Relaxed surfaces of RhRuGe3 (P-4c2)

Miller indices refer to the conventional cell with roughly a = 5.7 Å, c = 9.3 Å. A slab's termination, or an adsorbate's site, needn't be the most stable one. Unless it was free, the lattice is the bulk crystal's, which may come from another functional.

A (102) slab (36 Ge, 12 Rh and 12 Ru atoms), relaxed in r2SCAN with the first 24 atoms held:
60
Lattice="5.7791 0 0 0 14.833 0 0 0 25.074" pbc="T T F"
Ge 2.001 6.291 10.62
Ge 3.778 13.707 10.62
Ge 0.991 3.598 10.832
Ge 4.788 11.014 10.832
Ge 1.24 0.471 11.392
Ge 4.539 7.888 11.392
Rh 2.89 2.118 12.022
Rh 0 5.827 12.022
Rh 2.89 9.535 12.022
Rh 0 13.243 12.022
Ge 3.778 4.358 12.175
Ge 2.001 11.774 12.175
Ru 0 2.846 12.926
Ru 2.89 6.556 12.929
Ru 0 10.262 12.926
Ru 2.89 13.972 12.929
Ge 4.788 0.639 13.212
Ge 0.991 8.056 13.212
Ge 1.24 4.77 13.9
Ge 4.539 12.186 13.9
Ge 2.001 1.788 14.242
Ge 3.778 9.204 14.242
Ge 4.788 6.511 14.454
Ge 0.991 13.927 14.454
Ge 4.541 1.018 7.423
Ge 1.238 8.434 7.423
Ge 1.513 4.732 7.574
Ge 4.266 12.148 7.574
Rh 2.798 6.592 8.448
Rh 2.981 14.009 8.448
Ge 1.987 1.426 8.578
Rh 0.05 2.956 8.616
Ge 3.792 8.842 8.578
Rh 5.73 10.373 8.616
Ge 4.805 5.186 9.031
Ge 0.974 12.603 9.031
Ru 5.747 7.404 9.338
Ru 0.032 14.821 9.338
Ru 2.89 3.665 9.41
Ru 2.889 11.082 9.41
Ge 4.399 1.795 10.193
Ge 1.38 9.212 10.193
Ge 4.548 3.384 15.048
Ge 1.232 10.8 15.048
Rh 5.772 1.229 15.523
Rh 0.007 8.646 15.523
Rh 2.874 5.102 15.712
Rh 2.905 12.518 15.712
Ge 1.9 7.264 16.323
Ge 3.879 14.681 16.323
Ru 5.735 5.686 16.42
Ru 0.044 13.102 16.42
Ru 2.886 2.111 16.455
Ru 2.893 9.527 16.455
Ge 1.032 3.555 16.826
Ge 4.748 10.971 16.826
Ge 1.37 0.16 17.434
Ge 4.409 7.576 17.434
Ge 4.085 4.037 17.681
Ge 1.694 11.453 17.681

A (102) slab (36 Ge, 12 Rh and 12 Ru atoms), relaxed in r2SCAN with the first 26 atoms held:
60
Lattice="5.7791 0 0 0 14.833 0 0 0 25.2861" pbc="T T F"
Ge 1.24 0.267 10.49
Ge 4.539 7.683 10.49
Ge 3.778 4.701 10.832
Ge 2.001 12.117 10.832
Ge 4.788 2.008 11.044
Ge 0.991 9.424 11.044
Ge 1.24 6.298 11.604
Ge 4.539 13.714 11.604
Rh 2.89 0.528 12.234
Rh 0 4.237 12.234
Rh 2.89 7.945 12.234
Rh 0 11.653 12.234
Ge 2.001 2.768 12.387
Ge 3.778 10.184 12.387
Ru 0 1.256 13.138
Ru 2.89 4.966 13.141
Ru 0 8.672 13.138
Ru 2.89 12.382 13.141
Ge 4.788 6.466 13.424
Ge 0.991 13.882 13.424
Ge 4.539 3.18 14.112
Ge 1.24 10.596 14.112
Ge 3.778 0.198 14.454
Ge 2.001 7.614 14.454
Ge 0.991 4.921 14.666
Ge 4.788 12.337 14.666
Ge 1.834 1.679 7.045
Ge 4.148 3.055 7.628
Ge 4.575 6.835 7.658
Ge 1.667 10.439 7.718
Ge 1.348 14.094 7.683
Rh 3.006 4.975 8.646
Rh 2.868 12.354 8.682
Rh 5.745 1.468 8.763
Ge 2.04 7.225 8.844
Rh 0.096 8.773 8.798
Ge 3.841 14.632 8.848
Ge 4.853 10.962 9.248
Ge 0.969 3.638 9.341
Ru 5.755 13.207 9.524
Ru 2.854 2.002 9.591
Ru 0.04 5.835 9.571
Ru 2.92 9.461 9.649
Ge 4.539 9.211 15.248
Ge 1.074 1.87 15.574
Rh 5.768 7.073 15.708
Rh 0.055 14.436 15.673
Rh 2.861 3.531 15.871
Rh 2.857 10.9 15.896
Ge 3.845 5.685 16.451
Ge 1.912 13.059 16.476
Ru 2.926 0.447 16.632
Ru 5.703 4.12 16.558
Ru 2.877 7.938 16.669
Ru 5.714 11.501 16.65
Ge 1.007 9.355 17.005
Ge 4.481 2.153 17.179
Ge 1.441 5.774 17.544
Ge 4.444 13.472 17.564
Ge 4.074 9.857 17.861

A (113) slab (60 Ge, 20 Rh and 20 Ru atoms), relaxed in r2SCAN with the first 31 atoms held:
100
Lattice="8.1729 0 0 4.0864 15.3856 0 0 0 26.4559" pbc="T T F"
Ge 8.711 6.116 11.043
Ge 3.549 1.019 11.085
Ru 6.13 1.436 11.224
Ge 6.378 13.578 11.217
Ge 5.881 8.482 11.26
Ge 8.173 10.947 11.301
Rh 4.086 14.491 11.531
Ru 10.216 12.16 11.838
Rh 4.086 9.83 12.148
Ru 2.043 7.501 12.458
Rh 4.086 5.17 12.766
Ge 8.173 8.713 12.995
Ge 5.881 11.179 13.037
Ru 2.043 2.839 13.073
Ge 6.378 6.083 13.079
Ge 7.635 3.256 13.211
Ge 8.711 13.545 13.254
Ge 1.402 0.509 13.383
Rh 4.086 0.509 13.383
Ge 6.771 0.509 13.383
Ge 4.624 2.859 13.512
Ge 3.549 13.149 13.554
Ge 1.795 5.226 13.729
Ge 10.465 10.322 13.687
Ru 6.13 13.566 13.693
Ge 4.086 7.691 13.771
Rh 8.173 11.235 14
Ru 6.13 8.903 14.308
Rh 8.173 6.574 14.618
Ru 6.13 4.245 14.927
Rh 8.173 1.914 15.235
Rh 8.2 1.056 7.754
Ge 6.56 11.846 7.883
Ge 2 2.392 8.042
Ge 4.57 4.62 8.022
Ru 10.286 14.05 7.995
Ge 7.795 9.517 8.091
Ge 4.578 14.093 8.116
Ge 8.059 14.838 8.066
Ge 9.8 6.987 8.242
Rh 4.073 11.753 8.182
Ge 7.954 3.773 8.289
Ru 10.304 9.303 8.28
Ge 9.837 11.672 8.338
Ge 5.966 1.209 8.41
Rh 4.109 6.959 8.525
Ge 6.57 7.317 8.534
Ge 4.532 9.363 8.591
Ru 2.121 4.775 8.937
Rh 4.117 2.505 9.232
Ru 6.21 15.382 9.377
Rh 8.118 12.885 9.634
Ru 6.108 10.699 10.083
Ge 8.385 1.337 10.212
Ge 10.058 14.36 10.384
Rh 8.18 8.508 10.486
Ge 4.092 12.048 10.536
Ge 10.478 9.357 10.624
Ge 5.656 3.788 10.681
Ru 6.172 6.14 10.672
Ge 3.464 6.338 10.695
Ge 2.627 3.627 10.935
Rh 8.191 3.714 10.884
Ge 2.199 2.969 15.649
Ge 4.179 5.494 15.597
Ru 10.22 15.055 15.556
Ge 9.841 7.971 15.668
Ge 3.729 0.362 15.779
Ge 6.692 12.921 15.843
Rh 4.054 12.717 15.895
Ge 9.664 12.677 15.929
Ge 4.688 10.308 15.955
Ge 7.491 10.147 16.105
Ru 10.282 10.336 16.128
Ge 6.428 7.214 16.176
Ge 8.102 4.463 16.263
Rh 4.044 7.918 16.296
Ge 5.991 2.147 16.421
Ge 4.404 15.076 16.375
Ru 2.012 5.678 16.677
Rh 4.007 3.522 17.144
Ru 2.084 0.977 17.468
Rh 8.188 13.941 17.482
Ru 6.125 11.653 17.768
Ge 8.619 7.053 18.2
Rh 8.23 9.473 18.238
Ge 3.573 11.679 18.225
Ge 5.697 0.135 18.298
Ge 8.45 2.265 18.447
Ge 2.57 9.225 18.396
Ru 6.202 7.18 18.501
Rh 8.132 4.686 18.619
Ge 5.699 4.811 18.552
Ge 3.68 6.835 18.625
Ge 8.878 11.808 18.574
Ge 6.044 14.114 18.612
Ru 6.083 2.429 18.815
Ge 5.827 9.507 18.847
Ge 2.436 4.519 18.945
Ge 3.624 2.023 19.149

A (112) slab (48 Ge, 16 Rh and 16 Ru atoms), relaxed in r2SCAN with the first 28 atoms held:
80
Lattice="8.1729 0 0 0 12.3783 0 0 0 26.6962" pbc="T T F"
Ge 1.795 1.04 11.212
Ge 4.624 11.056 11.471
Rh 0 2.538 11.814
Ge 1.402 8.728 11.814
Rh 4.086 8.728 11.814
Ge 6.771 8.728 11.814
Ge 4.624 6.399 12.156
Ge 1.795 4.037 12.415
Ge 7.635 6.071 12.529
Ru 6.13 0.318 12.582
Ru 2.043 6.507 12.582
Ge 4.086 1.613 12.866
Ge 6.378 3.327 13.223
Rh 4.086 4.284 13.348
Rh 0 10.473 13.348
Ge 2.292 11.43 13.473
Ge 0 0.766 13.83
Ru 2.043 2.061 14.114
Ru 6.13 8.25 14.114
Ge 3.549 8.686 14.167
Ge 5.881 10.72 14.281
Ge 0.538 8.358 14.54
Rh 0 6.029 14.883
Ge 2.685 6.029 14.883
Ge 5.488 6.029 14.883
Rh 4.086 12.219 14.883
Ge 0.538 3.701 15.225
Ge 5.881 1.339 15.484
Rh 8.098 3.579 7.614
Ge 2.076 4.813 7.624
Ge 7.946 6.128 7.657
Ge 5.707 3.662 7.792
Ge 3.645 1.45 8.016
Ru 6.169 1.268 8.17
Ru 1.948 7.289 8.18
Ge 0.452 1.322 8.381
Ge 5.642 11.378 8.606
Ge 0.308 8.961 8.658
Ge 2.568 11.421 8.7
Rh 4.124 5.143 8.849
Rh 0.002 11.361 8.812
Ge 5.85 6.869 8.94
Ge 3.618 8.915 9.216
Ru 2.041 2.903 9.536
Ru 6.146 9.267 9.621
Ge 0.011 4.347 9.868
Ge 2.441 6.244 10.204
Rh 4.097 0.857 10.435
Ge 6.356 1.86 10.422
Rh 8.161 7.052 10.397
Ge 4.109 3.497 10.633
Ru 2.06 10.968 11.121
Ge 7.587 11.294 11.064
Ru 6.149 4.734 11.154
Ru 2.062 10.023 15.542
Ge 3.501 3.463 15.632
Ru 6.147 3.788 15.575
Ge 0.022 11.26 16.063
Ge 2.27 0.518 16.275
Rh 0.01 1.521 16.261
Rh 4.074 7.705 16.299
Ge 6.527 8.513 16.492
Ge 4.097 10.41 16.828
Ru 2.06 5.49 17.076
Ru 6.128 11.854 17.16
Ge 7.705 5.842 17.481
Ge 1.764 7.888 17.757
Rh 0.038 9.614 17.847
Rh 4.088 3.396 17.885
Ge 6.654 3.336 17.996
Ge 4.395 5.796 18.038
Ge 1.555 3.379 18.09
Ge 4.538 1.056 18.316
Ru 2.083 1.111 18.527
Ru 6.035 7.468 18.517
Ge 7.732 0.928 18.68
Ge 1.621 11.095 18.904
Ge 3.859 8.629 19.04
Ge 6.162 9.944 19.073
Rh 4.011 11.178 19.082

A (001) slab (24 Ge, 8 Rh and 8 Ru atoms), relaxed in r2SCAN with the first 20 atoms held:
40
Lattice="5.7791 0 0 0 5.7791 0 0 0 32.2117" pbc="T T F"
Ge 2.001 1.24 11.858
Ge 3.778 4.539 11.858
Ru 0 2.89 12.221
Ge 4.788 0.991 13.381
Rh 2.89 2.89 13.381
Ge 0.991 4.788 13.381
Ru 2.89 0 14.541
Ge 1.24 2.001 14.904
Ge 4.539 3.778 14.904
Rh 0 0 15.705
Ge 3.778 1.24 16.507
Ge 2.001 4.539 16.507
Ru 0 2.89 16.869
Ge 0.991 0.991 18.029
Rh 2.89 2.89 18.029
Ge 4.788 4.788 18.029
Ru 2.89 0 19.19
Ge 4.539 2.001 19.552
Ge 1.24 3.778 19.552
Rh 0 0 20.353
Ge 4.161 1.296 7.114
Ge 1.618 4.483 7.114
Ru 0 2.89 8.07
Ge 1.352 0.914 8.257
Ge 4.427 4.865 8.257
Rh 2.89 2.89 8.61
Ru 2.89 0 9.982
Ge 4.683 1.912 10.104
Ge 1.096 3.867 10.104
Rh 0 0 11.311
Ge 1.953 1.094 21.404
Ru 0 2.89 21.404
Ge 3.826 4.685 21.404
Rh 2.89 2.89 22.921
Ge 4.869 1.302 22.968
Ge 0.91 4.478 22.968
Ru 2.89 0 23.511
Rh 0 0 24.694
Ge 1.634 1.722 24.696
Ge 4.145 4.058 24.696
